Relaxed crystal structures

BaSb2S4 (P21/c), relaxed in r2SCAN+rVV10:
{"group": "P2_1/c", "cell": {"a": 8.977, "b": 8.211, "c": 20.525, "beta": 100.95}, "sites": [["Ba", "4e", 0.0183, 0.0529, 0.2981], ["Ba", "4e", 0.4778, 0.5428, 0.1912], ["Sb", "4e", 0.0757, 0.7031, 0.9693], ["Sb", "4e", 0.1991, 0.5237, 0.6241], ["Sb", "4e", 0.3464, 0.0023, 0.886], ["Sb", "4e", 0.3546, 0.1553, 0.504], ["S", "4e", 0.0037, 0.1633, 0.1517], ["S", "4e", 0.1302, 0.0052, 0.5739], ["S", "4e", 0.156, 0.1525, 0.9634], ["S", "4e", 0.2438, 0.6756, 0.7291], ["S", "4e", 0.2686, 0.1548, 0.7839], ["S", "4e", 0.278, 0.5559, 0.9152], ["S", "4e", 0.4227, 0.1543, 0.1536], ["S", "4e", 0.4626, 0.7066, 0.5604]]}

BaAs2S4 (P21/c), relaxed in r2SCAN+rVV10:
{"group": "P2_1/c", "cell": {"a": 8.76, "b": 7.962, "c": 20.111, "beta": 102.06}, "sites": [["Ba", "4e", 0.0228, 0.0683, 0.3026], ["Ba", "4e", 0.4712, 0.5462, 0.1909], ["As", "4e", 0.0697, 0.6861, 0.963], ["As", "4e", 0.2024, 0.5037, 0.6269], ["As", "4e", 0.3412, 0.0191, 0.8865], ["As", "4e", 0.3484, 0.1637, 0.4959], ["S", "4e", 0.0031, 0.1667, 0.1487], ["S", "4e", 0.131, 0.0071, 0.5714], ["S", "4e", 0.1592, 0.1606, 0.9488], ["S", "4e", 0.2402, 0.6564, 0.7247], ["S", "4e", 0.2704, 0.1485, 0.7855], ["S", "4e", 0.2822, 0.5696, 0.9219], ["S", "4e", 0.4197, 0.1535, 0.1487], ["S", "4e", 0.4719, 0.7049, 0.5584]]}

BaAs2S4 (P21/c), relaxed in r2SCAN+rVV10:
{"group": "P2_1/c", "cell": {"a": 8.817, "b": 8.118, "c": 19.85, "beta": 101.96}, "sites": [["Ba", "4e", 0.028, 0.0549, 0.2989], ["Ba", "4e", 0.4717, 0.5382, 0.1815], ["As", "4e", 0.0315, 0.7028, 0.9772], ["As", "4e", 0.2062, 0.5293, 0.6284], ["As", "4e", 0.3682, 0.0056, 0.8801], ["As", "4e", 0.3497, 0.1546, 0.4945], ["S", "4e", 0.0335, 0.155, 0.1462], ["S", "4e", 0.1253, -0.0022, 0.5734], ["S", "4e", 0.1439, 0.1658, 0.9664], ["S", "4e", 0.2459, 0.677, 0.7274], ["S", "4e", 0.2781, 0.1526, 0.7842], ["S", "4e", 0.2972, 0.5492, 0.918], ["S", "4e", 0.4284, 0.1359, 0.1523], ["S", "4e", 0.4733, 0.6904, 0.5522]]}

SrSb2S4 (P21/c), relaxed in r2SCAN+rVV10:
{"group": "P2_1/c", "cell": {"a": 8.78, "b": 8.041, "c": 20.265, "beta": 100.05}, "sites": [["Sr", "4e", 0.0096, 0.0385, 0.2943], ["Sr", "4e", 0.4871, 0.5457, 0.1964], ["Sb", "4e", 0.0744, 0.7053, 0.9671], ["Sb", "4e", 0.1989, 0.5293, 0.6244], ["Sb", "4e", 0.3491, -0.0019, 0.8843], ["Sb", "4e", 0.3558, 0.1497, 0.5024], ["S", "4e", 0.0022, 0.1617, 0.1556], ["S", "4e", 0.1298, -0.0019, 0.5762], ["S", "4e", 0.1579, 0.1438, 0.9719], ["S", "4e", 0.2434, 0.6842, 0.7309], ["S", "4e", 0.2677, 0.1569, 0.7823], ["S", "4e", 0.2715, 0.5438, 0.907], ["S", "4e", 0.4226, 0.1601, 0.1566], ["S", "4e", 0.4586, 0.7129, 0.566]]}

BaAs2Se4 (P21/c), relaxed in r2SCAN+rVV10:
{"group": "P2_1/c", "cell": {"a": 9.076, "b": 8.312, "c": 20.897, "beta": 101.73}, "sites": [["Ba", "4e", 0.0253, 0.0722, 0.3051], ["Ba", "4e", 0.4735, 0.5564, 0.1931], ["As", "4e", 0.0686, 0.684, 0.9625], ["As", "4e", 0.2023, 0.5019, 0.6271], ["As", "4e", 0.3413, 0.0156, 0.8864], ["As", "4e", 0.3483, 0.1653, 0.497], ["Se", "4e", -0.0021, 0.1662, 0.1503], ["Se", "4e", 0.1377, 0.0021, 0.5723], ["Se", "4e", 0.1527, 0.156, 0.9494], ["Se", "4e", 0.2416, 0.6563, 0.7276], ["Se", "4e", 0.2678, 0.1467, 0.7823], ["Se", "4e", 0.2891, 0.5713, 0.9215], ["Se", "4e", 0.4234, 0.1624, 0.1467], ["Se", "4e", 0.4653, 0.7001, 0.5574]]}

BaSb2Se4 (P21/c), relaxed in r2SCAN+rVV10:
{"group": "P2_1/c", "cell": {"a": 8.572, "b": 20.863, "c": 12.495, "beta": 132.21}, "sites": [["Ba", "4e", 0.1572, 0.1913, 0.1053], ["Ba", "4e", 0.3378, 0.7039, 0.8951], ["Sb", "4e", 0.0106, 0.5058, 0.3551], ["Sb", "4e", 0.1611, 0.6224, 0.1422], ["Sb", "4e", 0.3773, 0.1108, 0.882], ["Sb", "4e", 0.3956, 0.0347, 0.5936], ["Se", "4e", 0.0168, 0.0362, 0.6654], ["Se", "4e", 0.1906, 0.6454, 0.3595], ["Se", "4e", 0.2017, 0.2172, 0.8564], ["Se", "4e", 0.2321, 0.1553, 0.5717], ["Se", "4e", 0.2343, 0.5879, 0.6787], ["Se", "4e", 0.3174, 0.7301, 0.1461], ["Se", "4e", 0.3643, 0.0584, 0.0695], ["Se", "4e", 0.3978, 0.0758, 0.3967]]}

BaAs2S4 (P21/c), relaxed in HSEsol:
{"group": "P2_1/c", "cell": {"a": 8.711, "b": 7.894, "c": 19.95, "beta": 102.11}, "sites": [["Ba", "4e", 0.0223, 0.0644, 0.3023], ["Ba", "4e", 0.4717, 0.5432, 0.1927], ["As", "4e", 0.0705, 0.6877, 0.9644], ["As", "4e", 0.2017, 0.5047, 0.6265], ["As", "4e", 0.3364, 0.0235, 0.8867], ["As", "4e", 0.3485, 0.16, 0.4961], ["S", "4e", 0.0013, 0.1643, 0.1476], ["S", "4e", 0.1302, 0.0093, 0.5708], ["S", "4e", 0.159, 0.1638, 0.948], ["S", "4e", 0.2388, 0.6578, 0.7243], ["S", "4e", 0.2682, 0.1521, 0.7852], ["S", "4e", 0.2804, 0.572, 0.9229], ["S", "4e", 0.4189, 0.1512, 0.1486], ["S", "4e", 0.4755, 0.7093, 0.5598]]}

BaAs2Se4 (P21/c), relaxed in r2SCAN+rVV10:
{"group": "P2_1/c", "cell": {"a": 9.069, "b": 8.498, "c": 20.619, "beta": 101.94}, "sites": [["Ba", "4e", 0.0298, 0.0614, 0.3013], ["Ba", "4e", 0.4753, 0.5496, 0.1843], ["As", "4e", 0.0345, 0.7005, 0.9755], ["As", "4e", 0.2018, 0.5239, 0.6278], ["As", "4e", 0.3695, 0.0045, 0.8816], ["As", "4e", 0.3514, 0.157, 0.4957], ["Se", "4e", 0.0181, 0.1579, 0.1468], ["Se", "4e", 0.1341, -0.0031, 0.5746], ["Se", "4e", 0.1412, 0.1589, 0.9647], ["Se", "4e", 0.2455, 0.6744, 0.7294], ["Se", "4e", 0.2747, 0.1494, 0.7814], ["Se", "4e", 0.3019, 0.556, 0.9182], ["Se", "4e", 0.426, 0.148, 0.151], ["Se", "4e", 0.4615, 0.6898, 0.5508]]}
